Relaxed point defects in SmCN2Cl (P21/m)

Each is one defect in a periodic cell, named by the atoms that it adds and removes. Nearby atoms may have rearranged, and its site needn't be the most stable one. Unless it was free, the lattice is the bulk crystal's, which may come from another functional.

Cl in place of one Sm atom (C16Cl17N32Sm15, charge +2), loosely relaxed in r2SCAN:
80
Lattice="1.2053 -7.623 -7.3277 -1.2053 -7.623 7.3277 -9.4278 0 -7.38" pbc="T T T"
Cl -7.184 -7.107 -13.161
Cl -7.501 -4.716 -10.697
Cl -7.473 -8.704 -10.614
Sm -4.781 -8.547 -9.121
N -6.137 -10.561 -8.546
N -6.161 -6.652 -8.502
C -7.346 -10.551 -8.409
C -7.365 -6.666 -8.377
C -2.078 -6.682 -8.373
C -7.36 -2.809 -8.4
N -8.576 -10.533 -8.262
N -8.59 -2.844 -8.269
N -8.593 -6.68 -8.203
N -3.306 -6.66 -8.17
N -4.821 -12.445 -6.488
N -4.962 -8.661 -6.498
N -4.949 -4.721 -6.468
C -0.963 -8.757 -6.401
C -6.055 -12.302 -6.299
C -6.193 -8.65 -6.318
C -6.18 -4.727 -6.302
N -7.394 -8.636 -6.168
N -7.384 -4.74 -6.163
N -7.449 -0.839 -6.151
N -7.227 -12.129 -6.145
N -2.123 -8.555 -6.109
N -2.105 -4.803 -6.099
Sm -8.858 -6.703 -5.677
Sm -8.892 -10.572 -5.602
Sm -3.583 -6.662 -5.608
Sm -8.873 -2.882 -5.582
Sm -3.558 -10.512 -5.541
Sm -3.494 -2.892 -5.528
Cl -0.695 -10.461 -3.957
Cl -6.031 -6.671 -3.97
Cl -5.976 -2.849 -3.962
Cl -5.869 -14.259 -3.903
Cl -5.965 -10.469 -3.9
Cl -0.709 -6.711 -3.896
Cl -8.781 -8.596 -3.491
Cl -8.774 -4.783 -3.487
Cl -3.367 -12.355 -3.355
Cl -3.442 -8.564 -3.41
Cl -3.448 -4.783 -3.361
Cl -3.391 -0.98 -3.378
Sm -5.951 -12.378 -1.756
Sm -0.635 -12.376 -1.786
Sm -5.866 -8.577 -1.8
Sm -0.508 -8.558 -1.772
Sm -0.49 -4.822 -1.792
Sm -5.856 -4.771 -1.724
N -2.083 -14.328 -1.224
N -7.354 -10.398 -1.176
N -2.072 -10.427 -1.248
N -9.797 -6.655 -1.215
C -8.569 -6.653 -1.235
N -7.351 -6.675 -1.225
N -2.043 -6.676 -1.165
N -2.033 -2.907 -1.248
C -3.266 -10.45 -1.041
C -3.244 -6.691 -1.02
C -3.231 -2.826 -1.049
N -4.48 -6.701 -0.857
N -4.49 -10.477 -0.83
N -4.44 -2.734 -0.823
N -1.018 -1.405 0.585
N -0.927 -12.223 0.708
N -0.839 -8.607 0.833
N -0.803 -4.761 0.835
N -6.214 -8.531 0.902
C -2.116 -12.341 0.978
C -2.064 -8.611 1.015
C -2.029 -4.736 1.015
C -7.392 -8.384 1.074
N -3.268 -8.612 1.188
N -3.231 -4.712 1.182
Sm -4.61 -6.632 1.805
Cl -1.934 -6.664 3.306
Cl -1.943 -10.527 3.358
Sm -1.8 -8.587 5.46

Cl in place of one Sm atom (C16Cl17N32Sm15, charge -2), loosely relaxed in r2SCAN:
80
Lattice="1.2053 -7.623 -7.3277 -1.2053 -7.623 7.3277 -9.4278 0 -7.38" pbc="T T T"
Cl -7.481 -4.682 -10.659
Cl -7.494 -8.728 -10.602
Sm -4.769 -8.596 -9.081
N -6.181 -10.557 -8.545
N -6.178 -6.666 -8.513
C -7.389 -10.548 -8.414
C -7.381 -6.675 -8.383
C -2.111 -6.687 -8.384
C -7.392 -2.803 -8.384
N -8.616 -10.532 -8.257
N -8.609 -6.685 -8.203
N -3.337 -6.679 -8.189
N -8.621 -2.848 -8.248
N 0.28 -8.888 -6.64
N -4.788 -12.436 -6.465
N -4.944 -8.613 -6.495
N -4.93 -4.746 -6.484
C -0.898 -8.704 -6.37
C -6.018 -12.238 -6.274
C -6.175 -8.617 -6.322
C -6.162 -4.745 -6.317
N -7.377 -8.608 -6.183
N -7.366 -4.745 -6.188
N -7.176 -12.01 -6.129
N -2.092 -8.566 -6.14
N -2.076 -4.81 -6.131
N -7.384 -0.888 -6.097
Cl -8.179 -14.649 -5.771
Sm -8.899 -10.571 -5.654
Sm -8.833 -6.688 -5.665
Sm -3.503 -10.46 -5.632
Sm -3.508 -6.695 -5.623
Sm -3.459 -2.925 -5.591
Sm -8.904 -2.843 -5.622
Cl -0.7 -10.464 -3.952
Cl -6.044 -6.681 -3.982
Cl -5.97 -2.868 -3.975
Cl -5.93 -10.441 -3.871
Cl -0.693 -6.691 -3.864
Cl -5.798 -14.266 -3.843
Cl -8.79 -8.636 -3.507
Cl -8.779 -4.754 -3.514
Cl -3.36 -12.336 -3.375
Cl -3.453 -8.54 -3.404
Cl -3.484 -4.827 -3.407
Cl -3.383 -1.008 -3.395
Sm -0.546 -8.577 -1.752
Sm -5.912 -8.548 -1.774
Sm -0.529 -4.801 -1.766
Sm -5.956 -12.361 -1.722
Sm -0.637 -12.398 -1.723
Sm -5.919 -4.798 -1.694
N -9.853 -6.691 -1.342
C -8.633 -6.683 -1.278
N -2.117 -2.988 -1.289
N -2.116 -14.317 -1.227
N -2.12 -10.396 -1.242
N -7.408 -6.689 -1.217
N -2.067 -6.668 -1.152
N -7.387 -10.385 -1.146
C -3.308 -2.928 -1.098
C -3.312 -10.419 -1.048
C -3.268 -6.69 -1.019
N -4.534 -2.869 -0.891
N -4.541 -10.446 -0.836
N -4.502 -6.709 -0.847
N -0.889 -12.232 0.72
N -0.815 -8.57 0.831
N -0.781 -4.764 0.84
N -6.156 -8.53 0.896
C -2.078 -12.351 0.976
C -2.04 -8.595 1.015
C -2.006 -4.744 1.016
C -7.343 -8.454 1.085
N -3.242 -8.615 1.181
N -3.208 -4.728 1.172
Sm -4.607 -6.633 1.776
Cl -1.952 -6.68 3.289
Cl -1.936 -10.534 3.362
Sm -1.856 -8.601 5.583

Cl in place of one Sm atom (C16Cl17N32Sm15, charge -4), loosely relaxed in r2SCAN:
80
Lattice="1.2053 -7.623 -7.3277 -1.2053 -7.623 7.3277 -9.4278 0 -7.38" pbc="T T T"
Cl -7.47 -8.641 -10.674
Cl -7.401 -4.712 -10.549
Sm -4.739 -8.61 -9.103
N -6.151 -10.556 -8.589
N -6.143 -6.721 -8.484
C -7.349 -10.546 -8.417
C -2.103 -6.694 -8.358
C -7.371 -2.818 -8.378
C -7.346 -6.726 -8.347
N -8.572 -10.538 -8.225
N -8.57 -6.726 -8.167
N -3.334 -6.699 -8.213
N -8.602 -2.855 -8.243
N 0.274 -8.848 -6.648
N -4.662 -12.465 -6.524
N -4.949 -8.701 -6.508
N -4.989 -4.757 -6.52
C -0.903 -8.674 -6.372
Cl -9.01 -13.437 -6.292
C -6.181 -8.678 -6.321
C -6.216 -4.759 -6.332
C -5.835 -12.098 -6.236
N -7.377 -8.634 -6.171
N -7.413 -4.77 -6.17
N -7.254 -1.186 -6.156
N -2.098 -8.547 -6.139
N -6.893 -11.648 -5.974
N -2.278 -4.915 -6.023
Sm -8.936 -10.688 -5.645
Sm -3.442 -10.5 -5.593
Sm -8.843 -6.739 -5.618
Sm -3.637 -6.739 -5.622
Sm -3.56 -2.91 -5.61
Sm -8.882 -2.763 -5.626
Cl -0.678 -10.485 -3.983
Cl -6.104 -6.718 -3.977
Cl -5.918 -14.315 -3.923
Cl -5.96 -2.919 -3.917
Cl -0.646 -6.659 -3.797
Cl -5.843 -10.368 -3.732
Cl -8.795 -8.753 -3.565
Cl -8.773 -4.763 -3.466
Cl -3.41 -12.42 -3.407
Cl -3.434 -8.457 -3.444
Cl -3.533 -4.865 -3.381
Cl -3.385 -1.02 -3.349
Sm -5.958 -12.387 -1.776
Sm -0.505 -8.588 -1.796
Sm -5.88 -4.843 -1.702
Sm -0.463 -4.839 -1.717
Sm -5.845 -8.57 -1.63
N -2.153 -10.289 -1.506
N -9.755 -6.932 -1.478
Sm -0.463 -12.526 -1.396
C -8.555 -6.828 -1.31
N -2.102 -14.318 -1.157
N -7.37 -10.422 -1.154
C -3.302 -10.407 -1.178
N -7.342 -6.71 -1.186
N -2.095 -3.059 -1.241
N -2.005 -6.694 -1.135
C -3.287 -2.968 -1.071
C -3.205 -6.702 -1.011
N -4.438 -6.711 -0.853
N -4.511 -2.876 -0.882
N -4.498 -10.537 -0.835
N -1.391 -11.525 0.612
N -0.798 -8.579 0.818
N -6.034 -8.567 0.897
N -0.747 -4.809 0.854
C -2.408 -12.07 0.966
C -2.018 -8.634 1.013
C -1.971 -4.789 1.036
C -7.283 -8.672 1.056
N -3.218 -8.68 1.194
N -3.17 -4.77 1.192
Sm -4.666 -6.707 1.743
Cl -1.955 -6.71 3.334
Cl -1.948 -10.607 3.453
Sm -1.86 -8.674 5.57

Cl in place of one Sm atom (C16Cl17N32Sm15, charge +1, atomic moments summing to 0.7 μB), loosely relaxed in r2SCAN:
80
Lattice="1.2053 -7.623 -7.3277 -1.2053 -7.623 7.3277 -9.4278 0 -7.38" pbc="T T T"
Cl -7.144 -7.107 -13.213
Cl -7.485 -4.714 -10.689
Cl -7.488 -8.699 -10.644
Sm -4.787 -8.559 -9.095
N -6.164 -10.556 -8.555
N -6.173 -6.662 -8.499
C -7.374 -10.558 -8.429
C -7.378 -6.677 -8.384
C -2.08 -6.68 -8.373
C -7.369 -2.799 -8.393
N -8.605 -10.554 -8.286
N -8.599 -2.837 -8.258
N -8.606 -6.691 -8.215
N -3.308 -6.666 -8.174
N -4.812 -12.428 -6.487
N -4.943 -8.616 -6.479
N -4.933 -4.729 -6.463
C -0.949 -8.739 -6.393
C -6.052 -12.271 -6.304
C -6.175 -8.617 -6.306
C -6.165 -4.745 -6.298
N -7.222 -12.095 -6.169
N -7.377 -8.61 -6.166
N -7.369 -4.764 -6.168
N -7.427 -0.875 -6.151
N -2.117 -8.557 -6.125
N -2.103 -4.794 -6.113
Sm -8.857 -6.708 -5.682
Sm -8.85 -10.53 -5.621
Sm -3.558 -10.514 -5.558
Sm -3.608 -6.675 -5.615
Sm -8.868 -2.906 -5.604
Sm -3.506 -2.878 -5.506
Cl -0.707 -10.453 -3.967
Cl -5.987 -2.846 -3.966
Cl -5.873 -14.267 -3.897
Cl -5.966 -10.462 -3.885
Cl -6.044 -6.67 -3.917
Cl -0.713 -6.692 -3.913
Cl -8.788 -8.585 -3.462
Cl -8.787 -4.801 -3.482
Cl -3.363 -12.361 -3.36
Cl -3.426 -8.569 -3.393
Cl -3.449 -4.79 -3.379
Cl -3.39 -0.968 -3.371
Sm -0.642 -12.36 -1.838
Sm -5.844 -8.588 -1.783
Sm -0.517 -8.56 -1.759
Sm -0.496 -4.814 -1.787
Sm -5.976 -12.386 -1.747
Sm -5.828 -4.745 -1.684
N -2.052 -2.925 -1.258
N -2.082 -14.318 -1.214
N -2.067 -10.451 -1.231
N -7.361 -10.382 -1.153
N -9.81 -6.673 -1.183
C -8.575 -6.657 -1.197
N -7.365 -6.668 -1.224
N -2.054 -6.673 -1.165
C -3.247 -2.853 -1.065
C -3.262 -10.481 -1.031
C -3.253 -6.695 -1.02
N -4.482 -10.522 -0.813
N -4.489 -6.713 -0.842
N -4.461 -2.77 -0.845
N -0.993 -1.363 0.611
N -0.936 -12.165 0.685
N -0.827 -8.595 0.835
N -0.79 -4.764 0.837
N -6.192 -8.521 0.892
C -2.12 -12.311 0.967
C -2.053 -8.611 1.019
C -2.016 -4.74 1.013
C -7.374 -8.409 1.063
N -3.258 -8.624 1.185
N -3.219 -4.716 1.17
Sm -4.607 -6.624 1.767
Cl -1.934 -6.681 3.314
Cl -1.936 -10.53 3.364
Sm -1.845 -8.627 5.461

Cl in place of one Sm atom (C16Cl17N32Sm15, charge -1, atomic moments summing to 0.7 μB), loosely relaxed in r2SCAN:
80
Lattice="1.2053 -7.623 -7.3277 -1.2053 -7.623 7.3277 -9.4278 0 -7.38" pbc="T T T"
Cl -7.069 -7.073 -13.135
Cl -7.485 -4.695 -10.662
Cl -7.484 -8.732 -10.597
Sm -4.788 -8.575 -9.09
N -6.17 -10.567 -8.537
N -6.18 -6.66 -8.51
C -7.379 -10.559 -8.406
C -7.383 -6.672 -8.383
C -2.108 -6.696 -8.387
C -7.393 -2.795 -8.385
N -8.607 -10.543 -8.251
N -8.61 -6.685 -8.205
N -3.334 -6.683 -8.191
N -8.622 -2.836 -8.25
N 0.273 -8.895 -6.666
N -4.802 -12.445 -6.478
N -4.941 -8.62 -6.493
N -4.93 -4.743 -6.48
C -0.902 -8.7 -6.372
C -6.034 -12.266 -6.278
C -6.173 -8.623 -6.316
C -6.161 -4.745 -6.313
N -7.375 -8.617 -6.174
N -7.366 -4.751 -6.184
N -7.194 -12.061 -6.117
N -2.085 -8.556 -6.124
N -2.08 -4.812 -6.129
N -7.399 -0.888 -6.098
Sm -8.899 -10.58 -5.653
Sm -8.836 -6.704 -5.671
Sm -3.542 -10.492 -5.596
Sm -3.541 -6.668 -5.624
Sm -8.872 -2.872 -5.602
Sm -3.457 -2.916 -5.597
Cl -0.701 -10.465 -3.955
Cl -6.042 -6.672 -3.97
Cl -5.974 -2.867 -3.971
Cl -5.847 -14.266 -3.876
Cl -5.946 -10.445 -3.879
Cl -0.692 -6.699 -3.871
Cl -8.787 -8.626 -3.502
Cl -8.775 -4.768 -3.503
Cl -3.363 -12.344 -3.369
Cl -3.439 -8.544 -3.421
Cl -3.464 -4.805 -3.383
Cl -3.39 -1.002 -3.404
Sm -5.894 -8.559 -1.777
Sm -0.535 -8.574 -1.752
Sm -0.512 -4.808 -1.765
Sm -5.959 -12.362 -1.733
Sm -0.647 -12.386 -1.725
Sm -5.893 -4.789 -1.69
N -9.841 -6.691 -1.307
C -8.619 -6.675 -1.269
N -2.075 -2.934 -1.266
N -2.111 -14.333 -1.23
N -2.116 -10.404 -1.244
N -7.396 -6.676 -1.235
N -2.061 -6.672 -1.156
N -7.387 -10.379 -1.146
C -3.309 -10.423 -1.052
C -3.268 -2.871 -1.073
C -3.261 -6.692 -1.021
N -4.489 -2.803 -0.855
N -4.538 -10.445 -0.843
N -4.497 -6.708 -0.848
N -0.89 -12.255 0.724
N -0.816 -8.579 0.833
N -0.785 -4.76 0.842
N -6.173 -8.514 0.891
C -2.081 -12.363 0.98
C -2.041 -8.597 1.015
C -2.01 -4.74 1.016
C -7.357 -8.431 1.078
N -3.245 -8.611 1.179
N -3.213 -4.72 1.172
Sm -4.612 -6.633 1.774
Cl -1.948 -6.67 3.295
Cl -1.945 -10.54 3.357
Sm -1.832 -8.587 5.502

Cl in place of one Sm atom (C16Cl17N32Sm15, charge -3, atomic moments summing to 0.8 μB), relaxed in r2SCAN:
80
Lattice="1.2053 -7.623 -7.3277 -1.2053 -7.623 7.3277 -9.4278 0 -7.38" pbc="T T T"
Cl -7.507 -8.613 -10.679
Cl -7.383 -4.689 -10.449
Sm -4.732 -8.612 -9.109
N -6.16 -10.551 -8.604
C -7.365 -10.571 -8.463
N -6.147 -6.739 -8.463
C -2.095 -6.694 -8.391
N -8.591 -10.593 -8.295
C -7.348 -6.744 -8.331
C -7.358 -2.792 -8.347
N -8.575 -6.74 -8.151
N -3.322 -6.701 -8.204
N -8.589 -2.819 -8.218
N 0.276 -8.841 -6.631
N -4.659 -12.443 -6.508
N -4.945 -8.682 -6.491
N -4.954 -4.768 -6.499
C -0.9 -8.66 -6.359
C -5.863 -12.163 -6.271
C -6.178 -8.696 -6.309
C -6.185 -4.768 -6.324
N -7.376 -8.689 -6.16
N -7.385 -4.773 -6.184
N -7.268 -1.102 -6.165
N -6.976 -11.822 -6.068
N -2.093 -8.527 -6.12
N -2.194 -4.861 -6.102
Cl -9.191 -13.573 -5.867
Sm -8.9 -10.708 -5.644
Sm -3.44 -10.491 -5.611
Sm -8.826 -6.74 -5.636
Sm -3.619 -6.741 -5.618
Sm -3.591 -2.87 -5.602
Sm -8.844 -2.741 -5.638
Cl -0.707 -10.443 -3.976
Cl -6.096 -6.711 -3.988
Cl -5.898 -14.283 -3.913
Cl -5.986 -2.899 -3.942
Cl -5.876 -10.424 -3.779
Cl -0.774 -6.672 -3.738
Cl -8.786 -8.692 -3.506
Cl -8.789 -4.75 -3.53
Cl -3.345 -12.398 -3.391
Cl -3.465 -8.509 -3.404
Cl -3.527 -4.838 -3.414
Cl -3.384 -1.016 -3.379
Sm -0.613 -12.415 -1.854
Sm -5.977 -12.386 -1.75
Sm -5.897 -8.555 -1.657
Sm -0.512 -8.584 -1.739
Sm -5.87 -4.812 -1.697
Sm -0.465 -4.809 -1.686
N -2.125 -10.363 -1.361
N -9.823 -6.707 -1.365
C -8.607 -6.68 -1.259
N -2.077 -3.003 -1.268
N -2.1 -14.308 -1.233
N -7.382 -6.654 -1.196
N -7.356 -10.406 -1.115
C -3.303 -10.439 -1.106
N -2.014 -6.69 -1.074
C -3.27 -2.932 -1.09
C -3.218 -6.699 -0.993
N -4.456 -6.71 -0.865
N -4.496 -2.859 -0.892
N -4.513 -10.526 -0.834
N -1.146 -11.942 0.48
N -0.787 -8.648 0.843
C -2.272 -12.251 0.875
N -6.041 -8.541 0.89
N -0.735 -4.782 0.857
C -2.011 -8.68 1.023
C -1.961 -4.761 1.032
C -7.292 -8.616 1.052
N -3.214 -8.699 1.186
N -3.161 -4.745 1.189
Sm -4.65 -6.701 1.728
Cl -1.936 -6.738 3.275
Cl -1.906 -10.625 3.407
Sm -1.807 -8.616 5.607

Cl in place of one C atom (C15Cl17N32Sm16, charge -1), loosely relaxed in r2SCAN:
80
Lattice="1.2053 -7.623 -7.3277 -1.2053 -7.623 7.3277 -9.4278 0 -7.38" pbc="T T T"
Sm -7.623 -6.682 -13.001
Cl -7.577 -8.565 -10.812
Cl -7.527 -4.803 -10.813
Sm -4.634 -8.584 -9.061
N -6.007 -6.839 -8.81
N -6.18 -10.478 -8.557
C -7.382 -10.476 -8.416
C -2.046 -6.639 -8.381
C -7.409 -2.871 -8.421
N -8.614 -10.485 -8.241
N -8.802 -6.68 -8.231
N -3.272 -6.634 -8.194
N -8.637 -2.869 -8.241
Cl -7.218 -6.212 -8.024
N -4.921 -12.386 -6.517
N -4.902 -8.589 -6.476
N 0.374 -8.534 -6.509
N -4.94 -4.744 -6.461
C -6.15 -12.394 -6.348
C -6.135 -8.614 -6.331
C -0.853 -8.554 -6.327
N -7.354 -12.4 -6.212
N -7.339 -8.642 -6.198
N -2.054 -8.577 -6.175
N -2.028 -4.767 -6.155
C -6.139 -4.6 -6.171
N -7.362 -0.985 -6.188
N -7.323 -4.51 -5.94
Sm -8.829 -10.493 -5.658
Sm -8.79 -6.679 -5.721
Sm -3.515 -10.507 -5.614
Sm -3.535 -6.671 -5.628
Sm -3.497 -2.864 -5.632
Sm -8.939 -2.818 -5.621
Cl -5.924 -14.32 -4.088
Cl -6.016 -10.513 -3.982
Cl -0.74 -10.468 -3.955
Cl -6.036 -6.677 -3.99
Cl -0.728 -6.678 -3.979
Cl -5.929 -2.796 -3.885
Cl -8.736 -8.59 -3.456
Cl -3.432 -12.402 -3.418
Cl -3.459 -8.577 -3.432
Cl -3.432 -4.785 -3.418
Cl -8.772 -4.742 -3.398
Cl -3.344 -0.942 -3.405
Sm -5.957 -12.458 -1.822
Sm -5.92 -8.609 -1.769
Sm -5.934 -4.774 -1.762
Sm -0.586 -12.368 -1.742
Sm -0.551 -8.548 -1.7
Sm -0.592 -4.801 -1.737
N -7.412 -10.503 -1.252
N -2.051 -14.275 -1.215
N -2.083 -10.488 -1.205
N -7.4 -6.694 -1.235
N -2.113 -6.679 -1.206
N -2.07 -2.858 -1.19
C -3.287 -10.491 -1.063
C -8.604 -6.692 -1.094
C -3.315 -6.686 -1.065
C -3.27 -2.896 -1.031
N -4.518 -10.494 -0.888
N -9.832 -6.69 -0.919
N -4.546 -6.692 -0.893
N -4.496 -2.932 -0.838
N -0.802 -12.392 0.842
N -6.134 -8.619 0.816
N -0.812 -8.603 0.885
N -0.812 -4.752 0.885
C -2.032 -12.391 1.021
C -7.365 -8.619 0.994
C -2.041 -8.594 1.041
C -2.041 -4.775 1.046
N -3.247 -8.583 1.161
N -3.246 -4.793 1.18
Sm -4.734 -6.681 1.682
Cl -1.887 -10.507 3.37
Cl -1.87 -6.67 3.384
Sm -1.801 -8.582 5.57

Cl in place of one C atom (C15Cl17N32Sm16, charge -2, atomic moments summing to 0.7 μB), loosely relaxed in r2SCAN:
80
Lattice="1.2053 -7.623 -7.3277 -1.2053 -7.623 7.3277 -9.4278 0 -7.38" pbc="T T T"
Sm -7.691 -6.67 -13.003
Cl -7.609 -4.734 -10.86
Cl -7.605 -8.602 -10.85
Sm -4.627 -8.588 -9.011
N -6.197 -10.487 -8.591
Cl -6.981 -6.645 -8.451
C -7.396 -10.48 -8.439
C -1.847 -6.679 -8.433
C -7.397 -2.864 -8.44
N -8.626 -10.479 -8.262
N -3.063 -6.688 -8.276
N -8.627 -2.869 -8.263
N -9.04 -6.666 -8.153
N -5.298 -6.682 -7.967
N -4.94 -12.384 -6.496
N 0.36 -8.562 -6.514
N -4.947 -8.881 -6.413
N -4.948 -4.468 -6.417
C -6.171 -12.394 -6.337
C -6.174 -8.801 -6.284
C -0.875 -8.554 -6.341
C -6.174 -4.543 -6.279
N -7.376 -12.406 -6.209
N -7.376 -8.701 -6.179
N -2.076 -8.551 -6.191
N -2.075 -4.806 -6.201
N -7.376 -4.639 -6.168
N -7.378 -0.941 -6.208
Sm -3.82 -6.676 -5.959
Sm -8.821 -6.666 -5.875
Sm -8.905 -10.522 -5.671
Sm -8.901 -2.833 -5.667
Sm -3.463 -10.517 -5.56
Sm -3.461 -2.833 -5.565
Cl -6.09 -6.671 -4.06
Cl -0.75 -10.479 -4
Cl -0.698 -6.672 -3.965
Cl -6.057 -14.293 -3.902
Cl -5.986 -10.554 -3.941
Cl -5.988 -2.795 -3.938
Cl -8.748 -8.625 -3.454
Cl -3.495 -8.541 -3.457
Cl -3.49 -4.804 -3.458
Cl -8.753 -4.722 -3.453
Cl -3.408 -12.437 -3.409
Cl -3.41 -0.913 -3.415
Sm -0.537 -12.349 -1.789
Sm -5.928 -8.591 -1.807
Sm -5.93 -4.753 -1.808
Sm -5.844 -12.384 -1.671
Sm -0.593 -8.512 -1.725
Sm -0.591 -4.825 -1.728
N -1.857 -14.293 -1.265
N -7.403 -10.476 -1.266
N -7.376 -6.67 -1.273
N -2.192 -6.665 -1.256
N -2.073 -10.503 -1.235
N -2.071 -2.832 -1.231
C -3.271 -10.466 -1.072
C -8.577 -6.671 -1.114
C -3.386 -6.669 -1.094
C -3.269 -2.877 -1.07
N -4.498 -10.432 -0.876
N -9.801 -6.674 -0.931
N -4.614 -6.674 -0.906
N -4.496 -2.919 -0.877
N -0.845 -12.4 0.807
N -6.147 -8.581 0.83
N -0.857 -8.655 0.87
N -0.86 -4.681 0.877
C -2.079 -12.417 0.981
C -7.378 -8.575 0.991
C -2.08 -8.583 1.022
C -2.082 -4.762 1.027
N -3.285 -8.514 1.146
N -3.287 -4.836 1.148
Sm -4.791 -6.68 1.684
Cl -1.956 -10.483 3.323
Cl -1.831 -6.676 3.339
Sm -1.736 -8.613 5.544

N in place of one Cl atom (C16Cl15N33Sm16, charge -2), loosely relaxed in r2SCAN:
80
Lattice="1.2053 -7.623 -7.3277 -1.2053 -7.623 7.3277 -9.4278 0 -7.38" pbc="T T T"
Sm -7.624 -6.68 -12.97
Cl -7.481 -8.553 -10.789
Cl -7.478 -4.788 -10.795
Sm -4.683 -8.356 -9.516
N -6.198 -10.487 -8.613
N -6.218 -6.668 -8.582
C -7.391 -10.482 -8.437
C -7.413 -6.669 -8.421
C -2.066 -6.672 -8.381
C -7.392 -2.86 -8.435
N -8.627 -10.476 -8.238
N -8.645 -6.672 -8.234
N -3.288 -6.675 -8.199
N -8.628 -2.873 -8.235
N -4.946 -12.37 -6.472
N -4.927 -8.553 -6.48
N 0.405 -8.571 -6.474
N -4.928 -4.784 -6.482
C -6.154 -4.784 -6.351
C -6.175 -12.392 -6.308
C -6.153 -8.561 -6.35
C -0.826 -8.569 -6.304
N -7.38 -12.408 -6.183
N -7.365 -8.568 -6.222
N -2.027 -8.567 -6.163
N -7.366 -4.784 -6.222
N -2.026 -4.779 -6.163
N -7.381 -0.939 -6.179
Sm -8.836 -10.455 -5.683
Sm -3.527 -10.466 -5.698
Sm -8.857 -6.676 -5.663
Sm -3.57 -6.672 -5.678
Sm -8.835 -2.887 -5.685
Sm -3.537 -2.881 -5.692
Cl -5.996 -10.434 -4.036
Cl -6.022 -6.672 -3.964
Cl -5.993 -2.906 -4.032
Cl -0.622 -10.432 -3.923
Cl -0.657 -6.67 -3.925
N -5.635 -14.291 -3.691
Cl -3.286 -12.211 -3.366
Cl -8.736 -8.571 -3.447
Cl -3.408 -8.572 -3.44
Cl -8.739 -4.771 -3.445
Cl -3.407 -4.772 -3.438
Cl -3.29 -1.124 -3.363
Sm -5.889 -12.609 -2.178
Sm -0.599 -12.377 -1.726
Sm -5.898 -8.586 -1.742
Sm -0.61 -8.554 -1.673
Sm -0.615 -4.78 -1.681
Sm -5.895 -4.747 -1.747
N -7.403 -10.472 -1.279
N -2.065 -14.293 -1.208
N -2.062 -10.463 -1.171
N -7.406 -6.668 -1.22
N -2.101 -6.668 -1.17
N -2.061 -2.878 -1.162
C -8.609 -6.67 -1.08
C -3.316 -6.671 -1.062
C -3.273 -10.443 -1.043
N -4.544 -6.674 -0.967
C -3.271 -2.903 -1.035
N -4.5 -10.441 -0.897
N -9.839 -6.674 -0.908
N -4.498 -2.912 -0.888
N -0.799 -12.389 0.853
N -6.152 -8.588 0.859
N -0.831 -8.564 0.882
N -0.836 -4.78 0.886
C -2.03 -12.396 1.023
C -7.381 -8.573 1.022
C -2.072 -8.573 1.073
C -2.076 -4.777 1.078
N -3.266 -8.59 1.232
N -3.27 -4.765 1.241
Sm -5.137 -6.677 2.157
Cl -1.817 -10.537 3.406
Cl -1.874 -6.67 3.432
Sm -1.81 -8.588 5.597

N in place of one Cl atom (C16Cl15N33Sm16, charge -1, atomic moments summing to 0.6 μB), loosely relaxed in r2SCAN:
80
Lattice="1.2053 -7.623 -7.3277 -1.2053 -7.623 7.3277 -9.4278 0 -7.38" pbc="T T T"
Sm -7.71 -6.679 -13.033
Cl -7.463 -8.516 -10.803
Cl -7.462 -4.824 -10.8
Sm -4.685 -8.442 -9.329
N -6.193 -10.468 -8.608
N -6.217 -6.669 -8.581
C -7.39 -10.472 -8.437
C -7.413 -6.671 -8.417
C -2.059 -6.669 -8.377
C -7.392 -2.867 -8.434
N -8.622 -10.478 -8.238
N -8.644 -6.673 -8.231
N -3.284 -6.673 -8.203
N -8.624 -2.872 -8.236
N -4.94 -12.392 -6.475
N 0.389 -8.6 -6.489
N -4.926 -8.55 -6.509
N -4.927 -4.788 -6.51
C -6.152 -8.559 -6.353
C -6.154 -4.785 -6.353
C -6.168 -12.43 -6.298
C -0.841 -8.594 -6.311
N -7.372 -12.454 -6.167
N -7.36 -8.568 -6.211
N -2.042 -8.584 -6.162
N -7.362 -4.781 -6.211
N -2.041 -4.764 -6.161
N -7.37 -0.896 -6.164
Sm -8.81 -10.472 -5.673
Sm -3.543 -10.478 -5.683
Sm -8.847 -6.673 -5.662
Sm -3.556 -6.676 -5.661
Sm -8.819 -2.871 -5.676
Sm -3.552 -2.875 -5.681
Cl -5.994 -10.461 -4.023
Cl -6.014 -6.672 -3.963
Cl -5.989 -2.879 -4.025
Cl -0.622 -10.429 -3.923
Cl -0.683 -6.671 -3.931
N -5.557 -14.29 -3.637
Cl -8.737 -8.58 -3.453
Cl -8.736 -4.763 -3.452
Cl -3.321 -12.292 -3.371
Cl -3.428 -8.573 -3.436
Cl -3.426 -4.769 -3.437
Cl -3.309 -1.057 -3.372
Sm -5.897 -12.518 -2.004
Sm -0.606 -12.37 -1.746
Sm -5.913 -8.582 -1.744
Sm -0.61 -8.56 -1.688
Sm -5.912 -4.752 -1.742
Sm -0.614 -4.779 -1.685
N -7.4 -10.486 -1.274
N -2.059 -14.29 -1.192
N -2.08 -10.456 -1.188
N -7.412 -6.668 -1.232
N -2.107 -6.67 -1.178
N -2.077 -2.884 -1.184
C -3.288 -10.455 -1.057
C -8.615 -6.67 -1.095
C -3.285 -2.889 -1.054
C -3.316 -6.672 -1.039
N -4.518 -10.469 -0.904
N -9.847 -6.674 -0.929
N -4.545 -6.675 -0.892
N -4.514 -2.882 -0.9
N -0.816 -12.359 0.839
N -6.142 -8.567 0.857
N -0.834 -8.577 0.879
N -0.835 -4.765 0.882
C -2.046 -12.371 1.017
C -7.371 -8.537 1.032
C -2.069 -8.572 1.066
C -2.07 -4.778 1.069
N -3.268 -8.57 1.222
N -3.269 -4.785 1.227
Sm -4.926 -6.669 1.932
Cl -1.822 -10.539 3.4
Cl -1.875 -6.671 3.409
Sm -1.816 -8.589 5.588
